Relaxed structures: amorphous SiO2/HfO2 with an oxide layer of 75% La and 25% Ce

Each slab has the added oxide between SiO2 below and HfO2 above. Learned potentials melted, quenched and relaxed it. DFT then relaxed only its middle, for up to 12 steps.

A slab (Ce2Hf24La6O109Si24), relaxed in r2SCAN:
165
Lattice="10.5 0 0 0 10.5 0 0 0 30" pbc="T T F"
O 0.076 7.246 5.367
O 2.615 6.814 5.543
O 3.907 4.44 5.947
O 7.717 6.801 5.896
O 5.443 2.107 6.033
O 1.752 9.341 6.008
O 6.523 4.466 6.084
Si 1.427 7.761 6.118
O 3.986 0.092 6.193
O 5.176 6.732 6.185
Si 9.23 7.217 6.296
Si 3.738 6.014 6.375
O 6.92 10.473 6.379
Si 5.208 3.607 6.51
O 9.103 8.836 6.482
Si 5.449 0.635 6.713
Si 6.545 5.991 6.652
Si 2.524 10.424 6.94
Si 8.323 10.082 7.149
O 1.488 1.186 7.166
O 9.539 5.99 7.34
O 9.348 0.839 7.351
O 10.342 3.313 7.38
O 1.266 7.563 7.735
Si 0.108 1.765 7.861
O 3.376 6.123 7.96
O 5.057 3.62 8.127
Si 10.142 4.735 8.161
O 5.37 0.556 8.332
O 6.45 5.825 8.303
O 2.964 9.984 8.459
O 7.96 9.428 8.576
Si 2.001 6.512 8.731
O 1.083 5.178 8.771
Si 5.653 4.68 9.19
Si 4.172 0.146 9.338
O 0.243 1.702 9.468
O 9.191 4.68 9.475
O 9.123 7.314 10.017
Si 8.113 8.626 9.987
O 4.563 5.496 10.051
O 4.607 9.306 10.099
O 2.109 7.108 10.221
O 6.549 3.918 10.309
O 3.87 1.245 10.476
O 6.733 7.979 10.513
Si 9.267 5.809 10.633
Si 0.38 1.822 11.098
O 8.582 9.742 11.053
Si 5.486 8.705 11.268
O 0.207 5.677 11.437
O 1.843 2.358 11.527
Si 4.436 5.903 11.585
Si 1.664 6.377 11.588
O 9.765 2.785 11.718
O 0.31 0.311 11.774
Si 6.858 4.356 11.842
O 8.171 5.392 11.77
O 4.558 7.482 11.932
Si 3.273 1.668 11.97
O 2.922 5.375 11.984
Si 9.553 9.934 12.318
O 5.623 5.242 12.43
O 5.889 9.662 12.456
O 4.111 2.847 12.7
O 9.939 8.457 12.849
O 1.663 7.254 12.912
O 7.216 3.283 12.957
O 3.076 0.509 13.096
O 9.071 0.256 13.626
Ce 9.412 3.862 13.6
Si 0.371 7.602 13.876
O 0.582 2.879 14.272
La 2.625 4.333 14.376
O 10.174 6.25 14.431
La 5.248 8.712 14.438
La 5.48 2.309 14.57
La 1.394 0.576 14.804
O 7.591 8.899 14.925
O 1.087 8.514 15.001
Si 8.256 10.359 15.046
O 4.839 4.401 15.234
O 7.285 1.117 15.313
O 3.045 2.352 15.558
O 8.583 3.825 15.551
O 2.771 6.087 16.001
O 5.705 7.159 16.119
O 9.429 -0.001 16.182
O 4.969 9.797 16.345
La 8.193 6.548 16.427
O 0.825 1.521 16.83
Hf 1.459 7.444 16.844
Ce 9.375 2.365 17.039
Hf 4.666 5.483 16.961
O 9.969 7.936 17.065
O 0.764 4.016 17.224
O 2.374 9.011 17.419
Hf 2.406 2.713 17.468
Hf 5.479 8.546 17.726
O 3.925 3.951 18.016
O 6.485 5.525 17.965
O 7.46 8.496 17.963
O 8.95 5.116 18.203
Hf 9.239 9.492 18.198
O 4.168 6.92 18.332
O 8.188 0.832 18.428
O 3.46 1.289 18.426
O 1.046 6.478 18.632
O 0.661 0.087 18.981
Hf 0.245 4.631 19.073
Hf 2.721 10.034 19.136
O 9.645 2.825 19.389
O 4.58 9.107 19.469
O 1.705 3.158 19.565
Hf 7.442 5.29 19.68
O 6.842 3.455 19.897
O 9.658 8.527 19.856
Hf 7.723 1.668 20.249
La 4.305 2.649 20.222
Hf 0.607 1.559 20.329
Hf 3.977 7.19 20.343
Hf 0.584 7.384 20.424
O 2.264 8.476 20.391
O 5.965 0.96 20.731
O 9.628 5.689 20.661
O 5.793 6.062 20.684
O 2.465 0.791 20.83
O 2.467 5.929 20.828
O 9.369 0.711 20.92
O 0.682 1.939 22.474
O 4.173 1.939 22.474
O 7.679 1.935 22.472
O 0.685 7.187 22.455
O 4.168 7.187 22.457
O 7.678 7.181 22.453
O 0.68 4.657 22.667
O 4.18 4.658 22.667
O 7.68 4.652 22.658
O 0.683 9.911 22.657
O 4.178 9.912 22.657
O 7.68 9.907 22.651
Hf 5.931 0.525 22.95
Hf 2.43 5.774 22.946
Hf 5.931 5.769 22.941
Hf 9.43 5.768 22.941
Hf 2.43 0.53 22.955
Hf 9.432 0.524 22.95
Hf 0.682 8.434 24.042
Hf 4.178 8.436 24.043
Hf 7.681 8.433 24.037
Hf 0.68 3.187 24.062
Hf 4.18 3.188 24.061
Hf 7.68 3.185 24.058
O 2.429 1.892 24.437
O 5.93 1.889 24.427
O 9.43 1.887 24.43
O 2.429 7.142 24.421
O 5.928 7.14 24.408
O 9.431 7.137 24.409
O 2.43 4.337 24.48
O 5.933 4.334 24.48
O 9.427 4.333 24.479
O 2.43 9.584 24.474
O 5.932 9.58 24.469
O 9.429 9.578 24.467

A slab (Ce2Hf24La6O109Si24), relaxed in r2SCAN:
165
Lattice="10.5 0 0 0 10.5 0 0 0 30" pbc="T T F"
O 3.287 2.171 5.419
O 3.533 9.895 5.363
O 1.272 0.677 5.452
O 3.229 7.18 5.713
O 9.991 2.781 5.806
O 2.45 4.68 5.93
Si 2.821 0.724 5.966
O 5.011 3.895 6.107
O 9.232 0.253 6.155
Si 0.002 1.269 6.213
O 7.404 2.807 6.262
Si 3.462 3.5 6.326
Si 3.416 8.642 6.394
Si 2.376 6.126 6.624
Si 8.826 3.444 6.734
O 8.62 5.064 6.833
O 0.836 6.633 6.786
Si 6.089 3.212 7.11
O 1.993 8.897 7.19
O 4.726 8.61 7.327
O 7.237 9.408 7.281
O 6.768 6.92 7.527
Si 8.752 9.887 7.455
O 3.221 0.674 7.572
O 9.786 8.64 7.627
Si 0.744 7.982 7.716
O 0.48 1.343 7.773
O 5.498 1.942 7.932
O 3.233 3.182 7.925
Si 7.53 5.58 7.949
Si 6.188 8.374 7.945
O 3.021 6.167 8.139
O 6.457 4.384 8.162
O 9.069 2.975 8.276
Si 3.953 1.817 8.474
O 8.807 0.345 8.774
Si 9.789 1.639 8.833
O 1.143 7.557 9.255
O 8.193 5.85 9.401
O 5.992 8.69 9.491
Si 2.471 6.623 9.63
O 3.626 1.744 10.016
O 10.379 1.708 10.314
O 3.649 7.565 10.308
O 2.152 5.347 10.546
Si 5.161 7.979 10.683
La 1.948 3.046 10.791
Si 7.787 6.507 10.835
O 8.426 7.977 10.907
O 6.066 6.647 11.004
La 9.361 9.908 11.393
O 5.306 9.033 11.9
O 7.933 5.513 12.083
O 0.707 9.154 12.235
O 7.36 10.344 13.022
O 2.155 3.222 13.103
Si 6.246 9.134 13.231
O 1.986 0.654 13.256
O 6.638 2.417 13.347
O 4.77 4.503 13.317
Hf 6.342 5.879 13.267
O 7 7.785 13.591
Si 1.33 9.692 13.614
O 4.422 6.995 13.665
Si 7.538 1.25 13.917
O 9.151 1.555 13.91
Ce 2.852 5.269 14.096
Si 2.226 1.975 14.173
O 2.589 8.818 14.206
O 5.15 9.481 14.42
Si 4.042 8.26 14.577
O 9.751 4.118 14.763
O 0.267 9.636 14.812
O 6.883 4.995 14.904
O 1.506 6.377 14.925
O 3.599 1.977 15.03
Si 9.923 2.566 15.022
Ce 5.497 3.219 15.086
O 0.969 2.104 15.18
O 7.009 0.959 15.422
O 4.072 5.069 16.026
O 4.055 7.922 16.166
La 0.717 8.023 16.345
O 9.197 2.291 16.47
La 8.612 4.986 16.572
O 8.906 7.541 16.589
Hf 8.203 0.679 17.12
O 6.173 3.12 17.078
O 7.015 9.429 17.13
La 4.587 10.174 17.127
O 6.554 6.737 17.261
Si 7.626 7.955 17.449
Hf 4.59 6.324 17.467
O 0.183 5.687 17.592
O 2.353 9.695 17.632
O 9.77 10.327 17.999
O 2.94 6.809 18.672
O 7.45 1.413 18.753
O 4.684 1.211 18.871
O 7.81 4.389 18.908
O 4.972 4.843 18.909
O 4.973 8.302 18.885
Hf 1.039 10.142 19.005
O 1.035 1.669 19.136
Hf 6.188 3.085 19.057
O 7.977 8.008 19.088
Hf 1.059 6.086 19.218
O 0.586 8.096 19.188
O 2.162 4.269 19.393
Si 1.295 3.004 19.975
La 9.039 1.239 20.444
O 10.303 3.508 20.392
Hf 3.425 8.06 20.377
Hf 6.321 8.145 20.461
Hf 3.881 4.824 20.609
O 10.068 6.233 20.613
O 2.515 9.998 20.62
Hf 4.077 0.95 20.723
O 4.839 3 20.729
Hf 8.63 4.757 20.652
Hf 9.379 8.18 20.66
O 10.351 9.887 20.801
O 4.866 6.684 20.913
O 4.974 9.643 21.013
O 7.549 3.014 21.109
O 2.335 6.389 21.107
O 7.687 9.555 21.116
O 2.304 2.59 21.172
O 7.553 6.511 21.16
O 3.537 1.121 22.764
O 8.788 1.111 22.779
O 3.538 4.618 22.765
O 8.79 4.612 22.781
O 3.539 8.119 22.761
O 8.79 8.115 22.782
O 1.01 1.115 22.96
O 6.262 1.124 22.971
O 1.012 4.618 22.963
O 6.264 4.621 22.97
O 1.009 8.117 22.958
O 6.266 8.122 22.97
Hf 2.129 2.867 23.246
Hf 2.128 6.37 23.245
Hf 2.128 9.867 23.243
Hf 7.38 2.87 23.265
Hf 7.381 6.37 23.266
Hf 7.38 9.873 23.264
Hf 4.79 8.122 24.35
Hf 4.789 1.123 24.353
Hf 10.048 1.113 24.358
Hf 4.79 4.621 24.353
Hf 10.049 4.614 24.36
Hf 10.048 8.115 24.36
O 3.499 2.874 24.721
O 8.757 2.864 24.734
O 3.497 6.375 24.72
O 8.753 6.363 24.739
O 3.497 9.872 24.717
O 8.753 9.871 24.737
O 0.699 2.864 24.778
O 5.94 2.874 24.788
O 0.696 6.369 24.778
O 5.938 6.372 24.783
O 0.697 9.862 24.778
O 5.937 9.874 24.784

A slab (Ce2Hf24La6O109Si24), relaxed in r2SCAN:
165
Lattice="10.5 0 0 0 10.5 0 0 0 29" pbc="T T F"
O 6.418 1.572 5.054
O 6.151 4.342 5.08
O 4.098 6.416 5.056
O 1.29 6.825 5.1
O 8.534 3.008 5.227
O 9.166 7.465 5.2
O 7.341 9.453 5.361
O 0.769 2.7 5.626
Si 6.956 3.012 5.624
O 6.619 6.899 5.632
O 4.811 10.078 5.619
O 10.021 4.987 5.689
Si 5.498 5.743 5.688
Si 6.309 0.128 5.814
Si 10.364 6.546 5.83
Si 2.75 7.057 5.794
Si 7.791 7.989 5.914
Si 9.867 3.431 6.035
O 2.774 8.665 6.025
O 2.642 0.963 6.084
Si 3.431 10.082 6.448
Si 2.055 2.389 6.582
O 3.116 3.634 6.603
O 5.06 5.32 7.194
O 2.64 6.227 7.188
O 6.863 2.955 7.257
O 6.517 0.387 7.399
O 10.346 6.828 7.441
Si 3.524 4.917 7.547
O 8.091 8.083 7.522
O 9.66 3.035 7.61
O 1.585 2.335 8.141
O 3.594 10.123 8.055
Si 6.589 1.735 8.284
Si 9.029 7.041 8.361
O 8.13 5.674 8.535
Si 0.225 2.781 8.811
O 5.218 1.848 9.115
O 3.488 4.52 9.085
O 7.696 1.817 9.415
Si 3.14 9.792 9.593
O 10.185 1.608 9.85
O 0.476 4.06 9.753
Si 7.069 5.811 9.841
O 6.197 7.179 9.767
O 9.502 7.562 9.798
O 1.636 9.396 9.908
O 6.053 4.563 9.973
O 4.129 8.622 10.148
Si 4.45 4.532 10.395
O 3.478 0.601 10.547
Si 4.662 1.677 10.618
Si 8.755 2.001 10.564
Si 5.579 8.269 10.8
O 6.646 9.534 10.794
O 4.163 3.105 11.142
O 8.939 3.458 11.224
O 7.939 6.048 11.216
Si 10.454 4.165 11.301
O 4.058 5.713 11.338
Si 9.32 6.921 11.319
O 8.438 0.827 11.631
O 10.488 5.773 11.564
La 0.294 10.006 11.682
O 5.772 1.264 11.788
Si 6.97 0.119 11.955
O 9.502 8.203 12.231
O 0.793 3.285 12.341
La 2.787 7.129 12.43
O 5.276 7.965 12.356
O 1.817 9.12 13.03
O 7.076 10.188 13.483
O 3.682 3.913 13.913
O 1.608 5.524 13.938
Hf 1.858 3.166 14.104
O 9.236 6.035 14.135
O 2.692 1.339 14.206
O 10.154 0.335 14.329
La 5.049 1.938 14.482
O 7.635 2.456 14.507
La 5.783 8.442 14.614
Si 0.206 5.806 14.745
O 3.662 7.309 14.671
La 1.684 9.768 15.197
O 0.011 4.206 15.308
La 7.863 4.712 15.345
Ce 8.535 0.924 15.385
Ce 3.72 5.34 15.574
O 0.523 7.06 15.744
O 5.82 0.068 15.762
O 6.06 6.513 15.766
O 5.558 3.703 15.864
O 2.26 3.387 16.07
O 0.918 0.724 17.015
O 9.447 2.429 17.165
Hf 0.619 3.661 17.313
O 1.995 5.48 17.417
O 2.074 8.638 17.417
O 7.269 8.685 17.389
O 7.059 1.738 17.477
O 4.759 8.646 17.545
O 4.501 1.688 17.608
O 7.183 5.104 17.603
O 9.898 5.341 17.567
O 4.603 5.257 17.702
Hf 6.019 6.949 17.827
Hf 0.729 7.072 17.811
Hf 5.914 10.457 17.803
Hf 5.841 3.412 17.903
O 10.166 9.001 17.858
Si 0.653 10.31 18.299
O 2.061 3.321 18.851
Hf 8.551 1.899 18.994
Hf 3.341 8.659 19.023
Hf 3.241 1.726 19.135
Hf 8.592 5.197 19.116
Hf 3.168 5.25 19.113
Hf 8.484 8.716 19.063
O 2.047 10.44 19.217
O 7.475 10.495 19.211
O 7.396 6.991 19.311
O 10.045 0.318 19.444
O 7.316 3.455 19.393
O 2.107 7.009 19.402
O 9.905 3.528 19.514
O 4.643 6.965 19.51
O 9.891 7.014 19.503
O 4.618 10.447 19.506
O 4.545 3.458 19.552
O 3.502 1.763 21.192
O 8.752 1.763 21.195
O 3.502 5.265 21.193
O 8.752 5.264 21.195
O 3.503 8.763 21.192
O 8.752 8.761 21.194
O 0.779 1.76 21.395
O 6.031 1.762 21.39
O 0.78 5.26 21.393
O 6.031 5.261 21.389
O 0.781 8.76 21.392
O 6.03 8.762 21.389
Hf 4.92 0.013 21.677
Hf 10.169 0.008 21.68
Hf 4.919 3.513 21.675
Hf 10.168 3.509 21.681
Hf 4.918 7.012 21.675
Hf 10.168 7.009 21.68
Hf 2.255 1.759 22.78
Hf 7.505 1.761 22.78
Hf 2.256 5.259 22.78
Hf 7.505 5.261 22.78
Hf 2.257 8.758 22.779
Hf 7.504 8.761 22.779
O 3.552 0.011 23.149
O 3.551 3.511 23.148
O 1.111 0.008 23.205
O 6.359 0.012 23.202
O 8.801 0.01 23.152
O 1.11 3.51 23.208
O 6.36 3.513 23.203
O 8.8 3.513 23.154
O 1.112 7.009 23.204
O 3.552 7.012 23.151
O 6.36 7.012 23.201
O 8.801 7.012 23.154

A slab (Ce2Hf24La6O109Si24), relaxed in r2SCAN:
165
Lattice="10.5 0 0 0 10.5 0 0 0 30" pbc="T T F"
O 2.559 4.74 5.438
O 5.259 4.156 5.507
O 4.433 6.752 5.451
O 10.474 4.151 5.774
Si 4.066 5.213 5.885
O 2.59 8.597 5.884
O 5.133 9.379 5.947
O 5.955 1.586 5.992
O 7.864 3.404 6.185
O 10.284 9.016 6.162
Si 4.122 8.143 6.29
Si 6.244 3.152 6.372
Si 1.242 4.993 6.389
O 0.971 6.608 6.42
O 7.634 10.082 6.448
Si 6.064 0.06 6.606
Si 1.165 8.214 6.592
Si 9.262 3.897 6.849
Si 8.955 9.348 7.088
O 3.843 5.244 7.484
O 9.126 5.378 7.491
O 8.441 7.936 7.662
O 5.896 3.523 7.917
O 1.379 4.453 7.941
O 4.256 7.725 7.889
O 5.434 0.229 8.105
O 9.848 2.943 8.064
O 1.408 8.662 8.125
O 6.817 6.023 8.265
Si 8.358 6.497 8.341
O 9.446 10.3 8.302
Si 3.867 6.323 8.678
Si 0.545 3.571 9.038
Si 6.134 4.733 8.979
O 2.49 6.556 9.399
Si 5.952 0.345 9.633
Si 1.685 7.952 9.595
O 4.856 5.511 9.674
O 7.393 10.161 9.691
Si 8.956 10.47 9.793
O 1.375 2.527 9.936
O 8.661 6.578 9.906
O 10.456 4.664 10.122
O 6.077 1.843 10.208
O 6.924 4.227 10.289
O 9.281 1.432 10.378
O 0.506 7.285 10.536
O 2.452 8.995 10.487
Si 9.931 6.073 10.754
O 5.175 10.02 10.805
O 9.51 9.43 10.923
Si 6.571 2.986 11.241
Si 1.596 2.412 11.585
Si 9.245 1.883 11.944
O 2.038 0.958 12.053
O 7.922 2.756 12.084
O 2.413 3.651 12.171
O 0.073 2.693 12.297
O 9.623 5.909 12.323
O 7.258 9.025 12.335
Si 5.798 9.815 12.282
O 5.462 3.129 12.427
Si 8.867 9.507 12.419
La 2.286 9.312 12.62
O 9.062 0.549 12.871
O 6.167 0.695 13.086
O 4.68 9.129 13.179
La 1.327 5.2 13.313
O 2.919 6.958 13.412
O 9.491 8.476 13.461
Si 5.667 2.134 13.701
O 5.666 6.611 13.996
Ce 7.803 7.053 13.993
Si 4.085 6.498 14.448
O 4.432 1.722 14.659
O 6.788 2.696 14.726
O 3.622 5.011 14.941
O 2.619 9.94 15.156
O 0.113 5.828 15.259
O 7.348 8.781 15.336
La 5.105 9.853 15.389
O 9.716 0.449 15.845
O 3.963 7.46 15.816
O 8.035 6.132 15.939
O 1.412 2.475 15.983
O 9.148 3.761 16.056
Si 9.413 5.368 16.196
La 3.673 3.201 16.298
Ce 1.323 0.125 16.468
Hf 7.437 2.484 16.567
Hf 8.577 9.678 16.65
O 6.944 0.551 16.914
O 10.184 8.434 16.941
Hf 0.234 3.175 17.394
O 4.946 9.189 17.644
O 5.929 3.107 17.665
O 10.006 5.342 17.82
Hf 3.755 7.613 17.755
O 3.377 1.227 17.932
O 8.901 2.265 17.946
O 2.064 8.946 18.206
O 0.662 1.373 18.27
O 2.075 3.749 18.267
Hf 0.369 7.394 18.439
O 5.203 6.382 18.49
O 2.198 6.398 18.56
O 9.003 10.131 18.729
La 5.602 0.14 19.181
Hf 2.307 1.881 19.447
O 9.043 7.132 19.376
Hf 9.324 1.677 19.77
O 0.082 3.421 19.8
La 5.737 3.978 19.877
O 6.854 8.691 19.935
O 7.999 3.397 20.027
Hf 2.234 4.921 20.005
Hf 9.168 5.043 20.05
O 3.97 8.411 20.034
O 3.504 3.283 20.25
Hf 5.6 7.213 20.219
O 0.414 8.532 20.203
Hf 2.235 9.366 20.243
Hf 8.821 8.987 20.279
O 3.51 0.53 20.513
O 0.623 0.737 20.641
O 7.689 0.67 20.642
O 0.489 5.825 20.643
O 3.966 5.829 20.702
O 7.203 5.879 20.655
O 2.151 4.561 22.278
O 5.653 4.561 22.279
O 9.154 4.561 22.277
O 2.153 9.81 22.28
O 5.652 9.81 22.28
O 9.155 9.81 22.28
O 2.153 1.835 22.472
O 5.653 1.836 22.474
O 9.15 1.836 22.472
O 2.152 7.088 22.47
O 5.653 7.087 22.473
O 9.152 7.087 22.472
Hf 0.401 0.721 22.762
Hf 3.902 0.721 22.763
Hf 7.402 0.722 22.763
Hf 0.401 5.971 22.761
Hf 3.902 5.972 22.761
Hf 7.402 5.972 22.761
Hf 2.153 3.307 23.861
Hf 5.653 3.308 23.862
Hf 9.152 3.308 23.861
Hf 2.153 8.557 23.862
Hf 5.653 8.557 23.863
Hf 9.154 8.557 23.863
O 0.401 4.602 24.235
O 3.901 4.601 24.235
O 7.404 4.601 24.235
O 7.402 9.85 24.237
O 0.403 9.852 24.237
O 3.902 9.851 24.238
O 0.402 2.16 24.285
O 3.902 2.16 24.288
O 7.402 2.159 24.29
O 0.403 7.409 24.286
O 3.901 7.409 24.287
O 7.403 7.409 24.289

A slab (Ce2Hf24La6O109Si24), relaxed in r2SCAN:
165
Lattice="10.5 0 0 0 10.5 0 0 0 29" pbc="T T F"
O 8.712 0.802 5.121
O 0.924 1.578 5.235
O 3.571 0.845 5.288
O 3.072 6.178 5.277
O 9.361 3.34 5.363
O 2.744 3.464 5.377
O 6.132 10.405 5.519
O 8.337 8.736 5.562
Si 9.87 1.815 5.7
O 0.664 5.128 5.684
O 4.128 8.732 5.747
Si 2.43 1.911 5.805
O 8.807 6.131 5.772
Si 2.249 4.91 5.925
Si 7.721 10.218 5.864
Si 4.583 10.281 6.046
Si 9.651 4.77 6.106
Si 3.612 7.319 6.333
Si 8.448 7.494 6.602
O 4.711 6.505 7.211
O 9.931 1.533 7.304
O 7.008 7.413 7.296
O 2.352 7.602 7.342
O 2.51 1.845 7.432
O 2.392 4.998 7.55
O 7.852 10.403 7.477
O 4.439 0.126 7.649
O 9.295 4.494 7.679
O 9.434 7.773 7.88
O 7.606 2.42 7.973
O 6.715 4.896 8.061
Si 6.062 6.389 8.071
Si 8.604 1.15 8.158
Si 7.96 3.932 8.431
Si 2.115 6.365 8.381
Si 3.667 1.329 8.45
O 4.771 2.489 8.826
O 0.657 6.228 9.08
Si 9.806 7.203 9.344
O 9.026 0.774 9.638
O 5.649 6.95 9.572
O 3.071 6.349 9.694
O 3.205 0.68 9.85
O 8.405 3.671 9.968
O 10.328 8.518 10.142
O 8.714 6.399 10.152
Si 5.042 3.082 10.348
Si 4.274 7.144 10.479
O 6.037 4.349 10.647
O 3.916 8.732 10.562
La 1.353 4.066 10.768
O 0.404 2.171 10.913
O 6.191 2.059 10.954
Si 9.61 1.251 11.067
O 3.618 3.41 11.081
Si 3.478 10.193 11.116
Si 7.398 3.228 11.215
O 7.975 8.794 11.552
Si 9.603 8.828 11.567
O 8.395 1.949 11.892
O 4.507 6.494 11.917
O 2.063 10.222 11.906
La 7.138 6.56 12.011
O 9.84 10.412 11.952
O 4.644 0.227 12.18
O 7.756 4.232 12.459
O 10.229 7.844 12.667
O 1.551 4.35 13.037
La 7.378 10.455 13.234
Ce 4.088 4.5 13.393
Si 2.014 0.064 13.513
O 5.324 2.528 13.534
Si 4.514 1.14 13.593
O 2.924 1.419 13.722
O 5.949 5.215 13.937
O 7.316 7.989 14.003
O 2.91 9.313 14.078
O 0.656 0.027 14.311
O 9.73 3.443 14.339
Hf 7.606 3.729 14.447
Si 0.74 4.008 14.446
La 1.058 7.735 14.477
O 5.129 0.218 14.802
O 7.731 1.822 15.078
O 0.789 5.453 15.249
O 8.475 9.926 15.177
Si 8.146 8.351 15.346
O 1.513 2.933 15.393
O 3.624 4.758 15.378
O 8.145 5.41 15.359
O 4.591 7.46 15.399
O 9.557 7.594 15.631
Hf 3.964 9.175 15.834
La 9.911 1.277 15.958
O 6.351 3.805 16.172
Ce 5.879 5.89 16.181
O 2.134 8.645 16.502
O 7.151 8.073 16.615
Hf 9.639 5.715 16.681
Hf 2.353 4.01 16.993
La 6.416 1.778 17.203
O 0.17 4.077 17.352
O 4.036 2.97 17.607
O 4.745 9.788 17.677
O 10.017 10.023 17.787
O 8.744 2.287 17.922
O 0.117 6.972 17.995
O 2.826 5.564 18.14
O 8.282 5.756 18.147
O 5.378 6.798 18.135
Hf 1.112 8.823 18.251
Hf 6.41 8.607 18.432
O 7.214 10.499 18.629
O 2.107 0.071 18.674
O 1.764 3.047 18.961
Hf 10.174 3.12 19.135
O 2.636 8.169 19.447
Hf 3.899 6.567 19.458
Hf 3.707 10.022 19.543
Hf 9.011 10.187 19.507
Hf 3.659 3.066 19.57
Hf 9.308 6.705 19.552
O 7.943 8.239 19.584
O 4.656 1.355 19.94
O 10.369 8.552 20.034
O 10.139 1.302 20.079
O 4.684 4.75 20.052
O 10.149 4.895 20.081
O 5.083 8.434 20.052
O 3.706 3.101 21.696
O 8.96 3.12 21.695
O 3.711 6.591 21.701
O 8.963 6.619 21.694
O 3.705 10.114 21.705
O 8.957 10.108 21.703
O 0.983 3.113 21.897
O 6.235 3.11 21.883
O 0.99 6.613 21.894
O 6.236 6.607 21.885
O 0.984 10.11 21.91
O 6.23 10.111 21.899
Hf 5.114 1.362 22.185
Hf 10.371 1.363 22.188
Hf 5.115 4.857 22.179
Hf 10.37 4.865 22.181
Hf 5.122 8.356 22.183
Hf 10.37 8.36 22.192
Hf 2.454 3.109 23.284
Hf 7.699 3.115 23.276
Hf 2.454 6.604 23.286
Hf 7.704 6.61 23.276
Hf 2.455 10.108 23.293
Hf 7.702 10.112 23.284
O 8.99 1.369 23.649
O 8.991 4.869 23.646
O 3.746 8.352 23.649
O 1.304 1.363 23.718
O 3.745 1.361 23.661
O 6.552 1.368 23.708
O 3.744 4.848 23.655
O 1.301 4.863 23.713
O 6.549 4.861 23.705
O 1.306 8.355 23.723
O 6.555 8.358 23.707
O 8.994 8.361 23.659

A slab (Ce2Hf24La6O109Si24), relaxed in r2SCAN:
165
Lattice="10.5 0 0 0 10.5 0 0 0 30" pbc="T T F"
O 4.519 5.859 5.439
O 4.384 8.617 5.541
O 6.736 7.377 5.578
O 4.951 3.143 5.774
O 8.844 5.83 5.917
O 5.227 0.574 5.976
Si 5.155 7.275 5.962
O 8.979 3.137 6.115
O 2.621 10.382 6.228
O 0.638 4.596 6.373
Si 4.517 4.554 6.43
Si 4.161 9.939 6.447
Si 8.043 7.101 6.513
O 8.569 0.456 6.622
Si 9.541 4.578 6.632
O 9.036 8.365 6.575
O 1.422 2.11 6.683
Si 5.426 1.963 6.791
Si 8.461 1.982 7.137
O 3.075 4.313 7.124
Si 1.624 3.633 7.237
Si 1.598 0.597 7.264
O 6.899 2.22 7.356
Si 9.264 9.726 7.412
O 5.689 4.797 7.537
O 0.322 10.137 7.456
O 5.017 7.252 7.589
O 7.51 6.721 8.011
O 4.508 1.939 8.145
O 4.37 9.854 8.087
O 9.303 4.631 8.266
Si 6.006 6.187 8.309
O 9.339 2.092 8.519
O 2.257 0.732 8.742
O 1.1 3.578 8.79
Si 3.866 0.668 8.928
O 8.564 9.489 8.879
Si 10.008 3.449 9.151
O 5.747 6.167 9.888
O 10.286 7.77 10.312
Si 8.92 8.709 10.296
O 4.429 0.634 10.392
O 9.654 3.628 10.707
O 7.631 7.734 10.654
La 5.116 9.193 11.095
Si 6.749 6.439 11.157
O 1.821 6.041 11.395
O 8.947 9.811 11.444
O 7.547 5.078 11.453
Si 0.48 6.98 11.583
O 3.021 9.076 11.746
Si 9.037 4.566 11.888
O 9.905 5.9 12.102
O 5.787 7.024 12.31
O 3.815 4.539 12.569
Si 2.23 4.995 12.606
O 0.799 8.079 12.744
O 1.34 3.693 12.831
O 5.939 10.243 13.007
Si 2.179 8.944 13.074
O 8.893 3.773 13.29
O 4.636 2.187 13.411
La 8.566 9.746 13.592
O 7.231 1.757 13.688
Si 5.762 1.098 13.851
Si 4.387 3.728 13.9
O 8.591 7.488 13.905
O 1.621 10.241 13.896
O 2.299 5.905 13.991
O 9.677 1.404 14.235
Si 8.519 2.53 14.268
Ce 4.833 6.717 14.33
O 3.147 8.303 14.251
La 1.432 2.01 14.391
O 5.59 4.639 14.434
O 3.256 3.642 15.112
O 6.058 8.146 15.138
O 10.336 5.675 15.18
Si 9.301 6.95 15.206
O 5.526 0.817 15.425
O 8.298 3.029 15.799
Hf 1.903 5.279 15.816
O 10.075 8.361 15.788
La 2.083 9.135 16.202
O 0.761 3.671 16.377
O 8.319 6.316 16.363
O 8.061 9.786 16.41
O 3.846 6.464 16.481
Hf 6.013 9.567 16.48
O 2.231 1.15 16.715
Hf 9.364 4.469 16.743
O 0.007 0.135 17.044
O 1.314 6.722 17.035
Si 9.505 9.389 16.962
O 4.09 9.815 16.972
Ce 4.205 1.568 17.534
O 6.289 0.595 17.951
O 5.925 8.304 18.144
O 7.807 4.213 18.233
Hf 0.9 1.67 18.277
O 9.705 2.76 18.31
Hf 7.655 2.103 18.399
Hf 4.206 7.105 18.372
O 9.634 8.54 18.379
O 9.89 5.563 18.483
O 2.529 2.876 18.564
O 5.737 2.882 18.568
O 2.463 8.368 18.585
La 7.702 6.758 18.671
Hf 1.013 6.749 19.013
O 2.811 5.758 19.119
O 5.528 5.805 19.091
O 8.423 0.418 19.385
O 3.855 0.394 19.522
O 0.891 0.145 19.631
Hf 9.502 4.176 20.036
Hf 6.143 4.196 20.083
La 6.052 9.955 20.056
Hf 2.42 4.046 20.18
Hf 2.591 9.552 20.2
Hf 9.593 9.609 20.205
O 7.738 2.712 20.408
O 0.74 5.253 20.438
O 0.746 2.762 20.474
O 7.887 5.265 20.535
O 0.757 8.196 20.529
O 4.244 8.282 20.469
O 7.921 8.42 20.508
O 4.302 3.493 20.681
O 2.548 6.39 22.134
O 6.041 6.385 22.139
O 9.54 6.387 22.135
O 2.552 1.134 22.159
O 6.044 1.132 22.16
O 9.539 1.132 22.161
O 2.548 3.66 22.344
O 9.544 3.657 22.35
O 2.55 8.917 22.332
O 6.053 8.915 22.335
O 9.548 8.915 22.333
O 6.044 3.658 22.355
Hf 0.797 2.546 22.642
Hf 4.295 2.542 22.646
Hf 7.793 2.544 22.648
Hf 0.799 7.8 22.613
Hf 4.3 7.798 22.614
Hf 7.799 7.797 22.617
Hf 2.547 5.138 23.723
Hf 6.044 5.138 23.73
Hf 9.546 5.138 23.725
Hf 2.551 10.376 23.737
Hf 6.051 10.376 23.739
Hf 9.549 10.376 23.738
O 0.798 1.171 24.112
O 4.298 1.17 24.121
O 7.793 1.172 24.122
O 0.795 6.43 24.084
O 4.293 6.43 24.092
O 7.793 6.431 24.093
O 0.798 3.991 24.159
O 4.292 3.988 24.167
O 7.796 3.991 24.165
O 0.8 9.228 24.151
O 4.302 9.226 24.151
O 7.802 9.227 24.156
